Computed properties of MgSbF5 (Immm)

This crystal was built from MgAuF5 (P-1; itself a constructed crystal) by replacing Au by Sb.

How was it computed?
We optimised the atoms and lattice with plane-wave PBEsol in VASP, keeping the symmetry. For comparison we relaxed it with the hybrid HSE06 (VASP).

Computing times, on virtual CPUs of a shared Intel Xeon server
Method | k-points | One run
PBEsol (VASP) | 8×6×5 | 3.6 min on 1 CPU
r2SCAN (VASP) | 8×6×5 | 2.3 min on 4 CPUs
v2-sregTM (VASP) | 8×6×5 | 3.3 min on 2 CPUs
r2SCANh (VASP) | 4×3×3 | 2.1 min on 8 CPUs
HSE06 (VASP) | 4×3×3 | 2 min on 16 CPUs
One run is the wall time to compute the 7-atom cell from scratch, at fixed geometry with those k-points, plus any analysis of its bands, orbitals and charges, which differs between methods. Semilocal runs correct the energies, forces and stresses of HSE06 (VASP) for a coarse k-mesh, and a single run's time leaves them out.

The cell's proportions changed by 31% as it relaxed. A machine-learned potential finds that this structure, once disturbed, distorts and gains at least 62 meV per atom. Spin-orbit coupling is left out of the properties listed below, though the crystal holds Sb. The HSE06 k-mesh is coarse, which can put its gap about 0.05 eV off.

Where are the atoms?
The crystal is orthorhombic (Immm). Its primitive cell in JSON:
{"lattice_angstrom": [[3.7934, -0.1477, -0.4567], [-1.7322, 5.3209, -0.1003], [-1.3061, -0.7266, 5.3931]], "species": ["F", "F", "F", "F", "F", "Mg", "Sb"], "fractional": [[0.5, 0.0, 0.0], [0.0, 0.2445, 0.7555], [0.0, 0.7555, 0.2445], [0.3062, 0.3062, 0.3062], [0.6938, 0.6938, 0.6938], [0.0, 0.0, 0.0], [0.0, 0.5, 0.5]]}

What is known of its stability?
At 0 K, PBEsol finds it unstable, with imaginary vibration at the zone centre (down to 181i cm⁻¹).

What does the calculation predict?
Band gap (eV): PBEsol gives 2.26, HSE06 gives 3.51
Formation energy (eV/atom): PBEsol gives −2.752, HSE06 gives −2.805
Volume per atom (Å³): PBEsol gives 14.78, HSE06 gives 14.89
Bulk modulus (GPa): PBEsol gives 77

In PBEsol the gap is indirect; the valence edge is mainly F p and Sb s; the conduction edge is mainly Sb p. The machine-learned potential PET-MAD-S 1.6 disagrees on the bulk modulus, giving 35 GPa. Local-orbital AM05 in the program SIESTA has no result, as its relaxation didn't settle in 14 steps.